Relaxed point defects in Zn4TeSe3 (R3m)

Each is one defect in a periodic cell, named by the atoms that it adds and removes. Nearby atoms may have rearranged, and its site needn't be the most stable one. Unless it was free, the lattice is the bulk crystal's, which may come from another functional.

Li in place of one Zn atom (LiSe48Te16Zn63, charge -1), relaxed in r2SCAN+rVV10:
128
Lattice="8.1393 -4.6992 -13.2811 0 9.3985 -13.2811 8.1393 4.6992 13.2811" pbc="T T T"
Se 8.142 4.697 -24.13
Se 8.138 2.347 -20.911
Se 6.105 5.875 -20.912
Se 10.178 5.873 -20.912
Se 8.139 0 -17.696
Se 6.105 3.523 -17.695
Se 10.175 3.522 -17.696
Se 4.073 7.048 -17.698
Se 8.141 7.048 -17.697
Se 12.209 7.046 -17.699
Zn 8.138 4.699 -16.921
Te 8.137 -2.351 -14.302
Te 6.098 1.178 -14.292
Te 10.175 1.177 -14.291
Te 4.069 4.698 -14.291
Te 8.139 4.7 -14.293
Te 12.209 4.693 -14.292
Te 2.036 8.226 -14.302
Te 6.111 8.228 -14.293
Te 10.173 8.226 -14.294
Te 14.248 8.221 -14.302
Zn 8.133 2.346 -13.272
Zn 6.098 5.878 -13.272
Zn 10.176 5.876 -13.273
Se 6.121 -1.179 -10.847
Se 10.158 -1.179 -10.847
Se 4.06 2.344 -10.834
Se 12.214 2.343 -10.834
Se 8.137 2.352 -10.84
Se 2.042 5.887 -10.845
Se 6.109 5.872 -10.84
Se 10.172 5.87 -10.84
Se 14.239 5.884 -10.846
Se 4.064 9.386 -10.846
Se 8.143 9.406 -10.835
Se 12.223 9.382 -10.847
Zn 8.136 0 -10.083
Zn 6.085 3.518 -10.082
Zn 10.184 3.514 -10.082
Zn 12.21 7.045 -10.082
Zn 4.069 7.05 -10.082
Zn 8.14 7.066 -10.082
Se 4.067 0.005 -7.633
Se 8.139 0.002 -7.631
Se 12.21 0.002 -7.633
Se 2.034 3.521 -7.63
Se 6.103 3.525 -7.629
Se 10.173 3.523 -7.628
Se 14.238 3.52 -7.63
Se 4.073 7.047 -7.629
Se 8.141 7.049 -7.628
Se 12.207 7.047 -7.629
Se 6.112 10.572 -7.632
Se 10.173 10.574 -7.633
Zn 8.14 -2.348 -6.867
Zn 6.093 1.17 -6.865
Zn 10.182 1.168 -6.865
Zn 4.056 4.694 -6.864
Zn 8.137 4.7 -6.861
Zn 12.214 4.694 -6.862
Zn 2.034 8.223 -6.866
Zn 6.104 8.235 -6.864
Zn 10.174 8.237 -6.864
Zn 14.241 8.224 -6.865
Se 2.037 1.175 -4.416
Se 6.107 1.175 -4.415
Se 10.173 1.175 -4.415
Se 14.242 1.174 -4.416
Se 4.072 4.7 -4.414
Se 8.14 4.699 -4.413
Se 12.206 4.699 -4.413
Se 6.107 8.221 -4.414
Se 10.175 8.221 -4.414
Se 8.142 11.744 -4.415
Zn 6.102 -1.173 -3.638
Zn 10.177 -1.174 -3.64
Zn 4.062 2.346 -3.647
Zn 8.138 2.349 -3.626
Zn 12.214 2.345 -3.648
Zn 2.033 5.87 -3.637
Zn 6.103 5.874 -3.625
Zn 10.172 5.875 -3.624
Zn 14.241 5.871 -3.637
Zn 4.072 9.399 -3.638
Zn 8.139 9.406 -3.644
Zn 12.205 9.401 -3.637
Te 4.065 2.35 -1.03
Te 12.214 2.345 -1.031
Te 8.139 2.367 -1.004
Te 6.118 5.866 -1.004
Te 10.158 5.867 -1.002
Te 8.141 9.4 -1.027
Zn 4.065 0.007 0.005
Zn 8.141 0.018 0.018
Zn 12.215 0.003 0.004
Zn 2.031 3.516 0.004
Zn 6.081 3.513 0.045
Zn 10.194 3.512 0.043
Zn 14.238 3.519 0.005
Zn 4.08 7.037 0.018
Zn 12.189 7.043 0.019
Zn 6.108 10.571 0.006
Zn 10.163 10.577 0.007
Zn 8.134 7.07 0.051
Se 6.072 3.507 2.438
Se 10.211 3.501 2.434
Se 8.135 7.082 2.442
Zn 2.037 1.173 3.196
Zn 6.086 1.204 3.187
Zn 10.201 1.2 3.185
Zn 14.246 1.175 3.196
Zn 4.08 4.664 3.185
Li 8.142 4.693 3.169
Zn 12.194 4.667 3.185
Zn 6.136 8.225 3.189
Zn 10.133 8.229 3.188
Zn 8.137 11.746 3.197
Se 8.135 4.699 5.641
Zn 4.082 2.355 6.407
Zn 8.139 2.4 6.408
Zn 12.198 2.359 6.409
Zn 6.144 5.849 6.407
Zn 10.127 5.849 6.406
Zn 8.134 9.386 6.412
Zn 6.109 3.526 9.632
Zn 10.169 3.528 9.633
Zn 8.138 7.043 9.632
Zn 8.138 4.698 13.281
